Relaxed surfaces of BrSc2C7Zr10Ga4 (R3m)

Miller indices refer to the conventional cell with roughly a = 3.4 Å, c = 120.2 Å. A slab's termination, or an adsorbate's site, needn't be the most stable one. Unless it was free, the lattice is the bulk crystal's, which may come from another functional.

A (0001) slab (2 Br, 14 C, 8 Ga, 4 Sc and 20 Zr atoms, net moment 2.3 μB), relaxed in r2SCAN with the first 38 atoms held:
48
Lattice="3.3533 0 0 0 5.808 0 0 0 55.2092" pbc="T T F"
Zr 0 0 12.172
Zr 1.677 2.904 12.172
C 0 1.936 13.568
C 1.677 4.84 13.568
Zr 1.677 0.968 14.769
Zr 0 3.872 14.769
Ga 0 0 17.023
Ga 1.677 2.904 17.023
Zr 1.677 0.968 19.289
Zr 0 3.872 19.289
C 0 1.936 20.467
C 1.677 4.84 20.467
Zr 0 0 21.884
Zr 1.677 2.904 21.884
C 1.677 0.968 23.291
C 0 3.872 23.291
Zr 0 1.936 24.476
Zr 1.677 4.84 24.476
Ga 0 0 26.729
Ga 1.677 2.904 26.729
Zr 0 1.936 28.937
Zr 1.677 4.84 28.937
Ga 0 0 31.151
Ga 1.677 2.904 31.151
Zr 0 1.936 33.388
Zr 1.677 4.84 33.388
C 1.677 0.968 34.661
C 0 3.872 34.661
Zr 0 0 35.917
Zr 1.677 2.904 35.917
Ga 0 1.936 38.176
Ga 1.677 4.84 38.176
Zr 0 0 40.443
Zr 1.677 2.904 40.443
C 1.677 0.968 41.638
C 0 3.872 41.638
Zr 0 1.936 43.036
Zr 1.677 4.84 43.036
Br 0 0.087 7.612
Sc 1.677 4.887 9.635
Sc 0 1.891 9.692
C 0 3.87 10.704
C 1.677 0.972 10.76
C 1.677 2.907 44.448
C 0 5.806 44.502
Sc 0 3.827 45.516
Sc 1.677 1.015 45.572
Br 0 2.023 47.596

A (01-12) slab (4 Br, 28 C, 16 Ga, 8 Sc and 40 Zr atoms, net moment 4.3 μB), relaxed in r2SCAN with the first 54 atoms held:
96
Lattice="3.3533 0 0 0 40.2557 0 0 0 29.9612" pbc="T T F"
Zr 1.677 28.254 11.767
C 0 12.775 11.991
Zr 1.677 32.775 11.985
Zr 0 16.78 12.184
C 1.677 36.797 12.179
Zr 0 21.236 12.399
C 1.677 3.011 12.49
Zr 0 25.682 12.613
Zr 1.677 7.037 12.684
Ga 0 30.464 12.843
Zr 1.677 11.552 12.901
C 1.677 15.549 13.094
Zr 0 35.318 13.077
Br 0 39.986 13.301
Zr 0 4.397 13.526
C 1.677 26.906 13.641
Ga 0 9.242 13.759
Zr 0 14.098 13.993
C 1.677 33.876 13.976
Ga 0 18.937 14.226
Sc 1.677 37.767 14.164
Sc 1.677 1.854 14.373
Ga 0 23.354 14.439
C 1.677 5.745 14.56
Zr 0 28.114 14.668
C 1.677 12.636 14.892
Zr 0 32.635 14.886
Zr 1.677 16.64 15.085
C 0 36.657 15.079
Zr 1.677 21.096 15.299
C 0 2.871 15.391
Zr 1.677 25.542 15.513
Zr 0 6.897 15.585
Ga 1.677 30.324 15.743
Zr 0 11.412 15.802
C 0 15.41 15.994
Zr 1.677 35.179 15.977
Br 1.677 39.846 16.202
Zr 1.677 4.257 16.427
C 0 26.767 16.541
Ga 1.677 9.103 16.66
Zr 1.677 13.958 16.894
C 0 33.736 16.877
Ga 1.677 18.798 17.127
Sc 0 37.628 17.064
Sc 0 1.714 17.273
Ga 1.677 23.214 17.339
C 0 5.605 17.461
Zr 1.677 27.975 17.569
C 0 12.496 17.792
Zr 1.677 32.495 17.786
Zr 0 16.501 17.985
C 1.677 36.518 17.98
Zr 0 20.957 18.2
Br 0 0.029 7.116
Sc 1.677 38.055 8.394
Sc 1.677 2.122 8.602
C 0 36.995 9.233
C 0 3.096 9.54
Zr 1.677 16.857 9.464
Ga 0 19.143 9.661
Zr 1.677 21.36 9.787
Zr 1.677 25.821 9.896
Ga 0 23.562 9.96
C 0 15.59 10.175
Zr 1.677 35.496 10.315
Br 1.677 40.131 10.279
C 0 27.102 10.716
Zr 1.677 4.487 10.761
C 0 34.047 11.071
Zr 1.677 14.232 11.215
Sc 0 37.93 11.273
Sc 0 1.971 11.481
C 0 5.854 11.652
Ga 1.677 19.036 11.733
Ga 1.677 23.476 12.026
C 1.677 2.794 18.268
Zr 0 25.405 18.387
Ga 0 30.205 18.356
Zr 1.677 6.801 18.486
Zr 1.677 11.232 18.696
Zr 0 35.064 18.75
C 1.677 15.271 18.874
Zr 0 4.136 19.187
Ga 0 8.973 19.483
C 1.677 26.569 19.472
Zr 0 13.804 19.658
C 1.677 33.679 19.792
Zr 0 27.832 20.3
C 1.677 5.419 20.361
Ga 1.677 30.115 20.43
Zr 0 32.425 20.523
C 1.677 12.439 20.7
Zr 0 6.56 21.248
Zr 0 11.208 21.47
Ga 1.677 8.872 21.616

A (01-15) slab (4 Br, 28 C, 16 Ga, 8 Sc and 40 Zr atoms, net moment 3.5 μB), relaxed in r2SCAN with the first 53 atoms held:
96
Lattice="3.3533 0 0 1.6766 40.4994 0 0 0 29.9087" pbc="T T F"
C 1.677 15.109 11.894
Zr 1.677 32.369 12.022
Ga 3.353 8.77 12.106
Zr 3.353 25.249 12.14
Sc 1.677 1.357 12.189
C 1.677 36.367 12.503
C 1.677 5.224 12.655
Zr 3.353 13.597 12.687
Ga 3.353 30.003 12.712
C 3.353 2.299 13.277
Ga 3.353 18.407 13.266
C 1.677 26.397 13.253
Zr 3.353 34.828 13.293
C 1.677 12.074 13.479
Zr 3.353 6.3 13.759
Ga 3.353 22.797 13.795
Br 3.353 39.468 13.851
Zr 1.677 16.054 13.958
C 1.677 33.325 14.087
Zr 3.353 10.788 14.299
Zr 1.677 3.607 14.41
Zr 3.353 27.529 14.364
Zr 1.677 20.483 14.491
Sc 1.677 37.193 14.553
C 3.353 14.762 14.778
Zr 3.353 32.022 14.905
Ga 1.677 8.423 14.99
Zr 1.677 24.902 15.023
Sc 3.353 1.01 15.072
C 3.353 36.02 15.386
C 3.353 4.877 15.538
Zr 1.677 13.249 15.571
Ga 1.677 29.656 15.595
Ga 1.677 18.06 16.15
C 3.353 26.05 16.136
C 1.677 1.951 16.161
Zr 1.677 34.481 16.176
C 3.353 11.727 16.362
Zr 1.677 5.953 16.642
Ga 1.677 22.45 16.678
Br 1.677 39.121 16.735
Zr 3.353 15.707 16.841
C 3.353 32.978 16.97
Zr 1.677 10.441 17.182
Zr 1.677 27.182 17.248
Zr 3.353 3.26 17.293
Zr 3.353 20.136 17.374
Sc 3.353 36.846 17.436
C 1.677 14.415 17.661
Zr 1.677 31.675 17.788
Ga 3.353 8.076 17.873
Zr 3.353 24.555 17.906
Sc 1.677 0.662 17.955
Br 3.353 40.21 7.706
Zr 1.677 16.702 8.381
Ga 3.353 18.965 8.705
Sc 1.677 37.905 8.821
C 3.353 15.383 8.999
Zr 1.677 21.161 9.009
Sc 3.353 1.718 9.335
Ga 3.353 23.342 9.357
Zr 1.677 25.605 9.452
C 3.353 36.786 9.583
Zr 1.677 13.963 9.925
C 1.677 2.62 10.339
C 3.353 26.815 10.369
C 3.353 12.442 10.612
Zr 1.677 35.205 10.552
Ga 1.677 18.693 10.764
Br 1.677 39.843 10.848
Zr 3.353 16.423 11.099
C 3.353 33.705 11.201
Zr 1.677 11.171 11.392
Ga 1.677 23.085 11.411
Zr 1.677 27.884 11.519
Zr 3.353 20.819 11.606
Zr 3.353 3.922 11.658
Sc 3.353 37.566 11.684
Ga 3.353 29.35 18.19
C 1.677 35.623 18.237
Zr 3.353 12.9 18.328
C 1.677 4.506 18.402
Zr 3.353 34.154 18.928
C 3.353 1.671 19.036
C 1.677 25.643 19.055
C 1.677 11.407 19.254
Zr 3.353 5.643 19.475
C 1.677 32.702 19.876
Zr 1.677 2.949 20.031
Zr 3.353 10.143 19.977
Zr 3.353 26.851 19.968
Ga 1.677 29.111 20.251
Ga 1.677 7.829 20.541
Zr 3.353 31.401 20.514
C 3.353 4.202 21.328
Zr 1.677 5.302 22.137

A (10-11) slab (4 Br, 28 C, 16 Ga, 8 Sc and 40 Zr atoms, net moment 3.6 μB), relaxed in r2SCAN with the first 61 atoms held:
96
Lattice="3.3533 0 0 -1.6766 40.2208 0 0 0 31.1675" pbc="T T F"
C 1.677 15.912 11.959
Zr 1.677 7.392 12.164
C 1.677 3.363 12.261
C 0 37.108 12.417
Zr 0 33.083 12.513
Zr 0 28.558 12.622
Ga 0 23.793 12.737
Ga 0 19.373 12.844
Zr 0 14.529 12.96
Ga 0 9.67 13.077
Zr 0 4.82 13.194
Br 0 0.149 13.306
Zr 1.677 35.699 13.419
Ga 1.677 30.84 13.536
Zr 1.677 26.053 13.651
Zr 1.677 21.604 13.758
Zr 1.677 17.144 13.865
C 1.677 13.136 13.962
C 1.677 6.239 14.128
Sc 1.677 2.344 14.222
Sc 0 38.219 14.326
C 0 34.325 14.42
C 0 27.349 14.588
C 0 15.982 14.862
Zr 0 11.981 14.958
Zr 0 7.462 15.067
C 0 3.433 15.164
C 1.677 37.178 15.32
Zr 1.677 33.153 15.417
Zr 1.677 28.628 15.526
Ga 1.677 23.863 15.64
Ga 1.677 19.443 15.747
Zr 1.677 14.599 15.863
Ga 1.677 9.74 15.98
Zr 1.677 4.89 16.097
Br 1.677 0.219 16.209
Zr 0 35.768 16.322
Ga 0 30.91 16.439
Zr 0 26.123 16.554
Zr 0 21.674 16.661
Zr 0 17.214 16.769
C 0 13.206 16.865
C 0 6.309 17.031
Sc 0 2.414 17.125
Sc 1.677 38.289 17.23
C 1.677 34.394 17.323
C 1.677 27.419 17.491
C 1.677 16.052 17.765
Zr 1.677 12.051 17.861
Zr 1.677 7.532 17.97
C 1.677 3.503 18.067
C 0 37.248 18.223
Zr 0 33.222 18.32
Zr 0 28.698 18.429
Ga 0 23.933 18.543
Ga 0 19.513 18.65
Zr 0 14.669 18.766
Ga 0 9.809 18.883
Zr 0 4.96 19
Zr 1.677 35.838 19.225
Ga 1.677 30.98 19.342
Br 0 0.007 7.117
Sc 1.677 2.197 8.45
Sc 0 38.092 8.552
C 0 3.24 9.314
C 1.677 37.097 9.465
Br 1.677 0.077 10.283
Zr 1.677 4.707 10.426
Ga 1.677 23.762 10.648
Ga 1.677 19.338 10.747
Zr 0 35.676 10.651
Zr 0 21.55 10.934
Zr 0 26.03 10.857
Zr 0 17.072 11.069
C 0 6.139 11.227
Sc 0 2.253 11.335
Sc 1.677 38.173 11.435
C 1.677 34.285 11.511
C 1.677 27.325 11.647
Zr 1.677 21.746 19.306
Zr 1.677 26.178 19.412
Zr 1.677 17.254 19.7
C 1.677 13.313 19.753
C 1.677 6.371 19.97
C 0 34.518 20.268
C 0 27.423 20.41
Zr 0 12.089 20.703
C 0 16.101 20.671
Zr 0 7.593 20.792
Zr 1.677 33.318 21.124
Zr 1.677 28.702 21.21
Zr 1.677 14.692 21.544
Ga 0 31.011 21.501
Ga 1.677 9.822 21.563
C 0 13.345 22.694
Zr 1.677 12.165 23.396

A (01-18) slab (4 Br, 28 C, 16 Ga, 8 Sc and 40 Zr atoms, net moment 3.1 μB), relaxed in r2SCAN with the first 50 atoms held:
96
Lattice="3.3533 0 0 0 40.9481 0 0 0 29.6821" pbc="T T F"
Ga 0 23.233 11.973
Ga 1.677 8.811 12.153
Zr 0 35.27 12.319
C 0 5.236 12.45
C 0 15.149 12.387
Zr 1.677 20.877 12.505
C 1.677 2.273 12.865
Zr 0 27.914 12.874
C 1.677 33.715 13.006
Zr 1.677 13.585 13.072
Br 0 39.859 13.203
Zr 1.677 25.247 13.346
Zr 1.677 6.231 13.627
Zr 0 32.358 13.73
Sc 1.677 37.541 13.742
C 0 12.01 13.754
Ga 1.677 18.343 13.988
Zr 0 3.499 14.087
Ga 1.677 29.949 14.252
Zr 1.677 10.67 14.482
Zr 0 15.947 14.513
C 0 26.314 14.538
C 0 36.312 14.492
Sc 1.677 0.861 14.565
Ga 1.677 22.684 14.824
Ga 0 8.262 15.004
C 1.677 14.6 15.239
Zr 1.677 34.721 15.171
C 1.677 4.687 15.301
Zr 0 20.328 15.356
C 0 1.724 15.717
Zr 1.677 27.364 15.726
Zr 0 13.036 15.924
C 0 33.166 15.857
Br 1.677 39.31 16.055
Zr 0 24.698 16.198
Zr 0 5.682 16.479
C 1.677 11.461 16.606
Zr 1.677 31.809 16.582
Sc 0 36.991 16.594
Ga 0 17.793 16.84
Zr 1.677 2.95 16.938
Ga 0 29.4 17.104
Zr 0 10.121 17.334
C 1.677 35.763 17.343
Sc 0 0.312 17.416
Zr 1.677 15.398 17.364
C 1.677 25.765 17.389
Ga 0 22.135 17.676
Ga 1.677 7.713 17.856
Br 0 0.105 7.117
Sc 1.677 38.682 8.06
C 0 37.507 8.739
Sc 1.677 1.981 8.89
Zr 0 16.969 8.984
Ga 1.677 19.191 9.426
C 1.677 15.618 9.52
Zr 1.677 35.878 9.584
Zr 0 21.347 9.801
Ga 1.677 23.591 9.913
C 0 2.803 9.958
C 0 34.329 10.142
Br 1.677 40.456 10.229
Zr 0 14.14 10.346
Zr 0 25.8 10.601
C 1.677 12.576 10.923
Zr 1.677 32.971 10.856
Sc 0 38.13 10.897
Zr 1.677 4.006 11.365
Ga 0 18.823 11.454
Zr 0 11.253 11.611
Ga 0 30.536 11.615
C 1.677 36.876 11.597
Sc 0 1.404 11.711
Zr 1.677 16.52 11.685
C 1.677 26.818 11.678
Zr 0 34.21 17.893
Zr 1.677 19.819 17.953
C 0 4.115 18.132
C 0 14.045 18.078
Zr 0 26.854 18.516
C 1.677 1.243 18.565
Zr 1.677 12.49 18.647
C 1.677 32.642 18.713
Zr 1.677 24.204 19.035
Zr 1.677 5.173 19.282
Zr 0 31.34 19.338
C 0 10.94 19.468
Zr 0 2.447 19.647
Ga 1.677 28.986 19.668
Zr 1.677 9.629 20.1
C 0 25.264 20.277
Ga 0 7.28 20.498
C 1.677 3.607 21.03
Zr 1.677 26.402 21.147
Zr 0 4.647 21.913

A (0 1 -1 11) slab (4 Br, 28 C, 16 Ga, 8 Sc and 40 Zr atoms, net moment 3.4 μB), relaxed in r2SCAN with the first 56 atoms held:
96
Lattice="3.3533 0 0 1.6766 41.5951 0 0 0 29.9611" pbc="T T F"
Sc 3.353 1.118 11.799
C 1.677 12.296 11.755
Zr 1.677 35.6 11.918
Zr 1.677 28.223 11.967
Zr 3.353 25.53 12.256
Zr 3.353 10.91 12.389
Ga 3.353 18.598 12.423
C 3.353 34.001 12.496
Ga 1.677 8.472 12.745
C 3.353 4.884 12.796
Zr 1.677 16.172 12.782
C 1.677 1.9 13.008
Zr 1.677 32.598 13.126
Br 1.677 40.118 13.114
C 3.353 14.778 13.414
C 1.677 26.513 13.517
Ga 3.353 30.159 13.481
Sc 3.353 37.768 13.494
Ga 3.353 22.872 13.554
Zr 1.677 20.484 13.924
Zr 1.677 5.797 14.039
Zr 1.677 13.171 13.989
C 1.677 36.491 14.157
Zr 3.353 3.039 14.311
Sc 1.677 0.375 14.606
C 3.353 11.553 14.562
Zr 3.353 34.857 14.725
Zr 3.353 27.479 14.775
Zr 1.677 24.787 15.063
Zr 1.677 10.166 15.197
Ga 1.677 17.855 15.23
C 1.677 33.258 15.303
C 1.677 4.141 15.604
Ga 3.353 7.728 15.552
Zr 3.353 15.429 15.589
C 3.353 1.157 15.815
Zr 3.353 31.854 15.933
Br 3.353 39.374 15.922
C 1.677 14.035 16.221
C 3.353 25.77 16.324
Ga 1.677 29.415 16.289
Sc 1.677 37.024 16.301
Ga 1.677 22.129 16.362
Zr 3.353 19.741 16.731
Zr 3.353 5.053 16.847
Zr 3.353 12.427 16.797
C 3.353 35.747 16.964
Zr 1.677 2.296 17.118
C 1.677 10.809 17.37
Sc 1.677 41.226 17.414
Zr 1.677 34.114 17.533
Zr 1.677 26.736 17.582
Zr 3.353 24.044 17.87
Zr 3.353 9.423 18.004
Ga 3.353 17.111 18.037
C 3.353 32.515 18.111
Br 3.353 0.132 7.125
Sc 3.353 39.298 7.904
C 1.677 38.079 8.501
Sc 1.677 1.882 9.022
Zr 3.353 36.395 9.23
Zr 1.677 26.163 9.69
C 1.677 34.81 9.681
C 3.353 2.63 10.143
Zr 3.353 16.806 10.077
Br 3.353 40.919 10.19
Zr 3.353 33.407 10.302
Ga 1.677 19.104 10.412
C 1.677 15.438 10.577
C 3.353 27.192 10.647
Sc 1.677 38.551 10.698
Ga 1.677 30.913 10.898
Ga 1.677 23.49 11.08
Zr 3.353 21.226 11.166
Zr 3.353 13.881 11.3
C 3.353 37.252 11.308
Zr 1.677 3.733 11.63
C 3.353 3.372 18.391
Zr 1.677 14.663 18.403
Ga 1.677 6.973 18.483
C 1.677 0.479 18.623
Zr 1.677 31.133 18.65
Ga 3.353 21.423 18.929
Ga 3.353 28.787 18.873
C 3.353 13.276 19.019
Zr 1.677 19.057 19.239
C 1.677 25.08 19.197
Zr 1.677 11.688 19.48
Zr 1.677 4.338 19.619
Zr 3.353 1.6 19.788
C 3.353 10.096 20.195
Zr 3.353 26.094 20.159
Zr 1.677 8.754 20.757
Ga 3.353 6.368 20.993
C 1.677 2.656 21.252
Zr 3.353 3.633 22.205
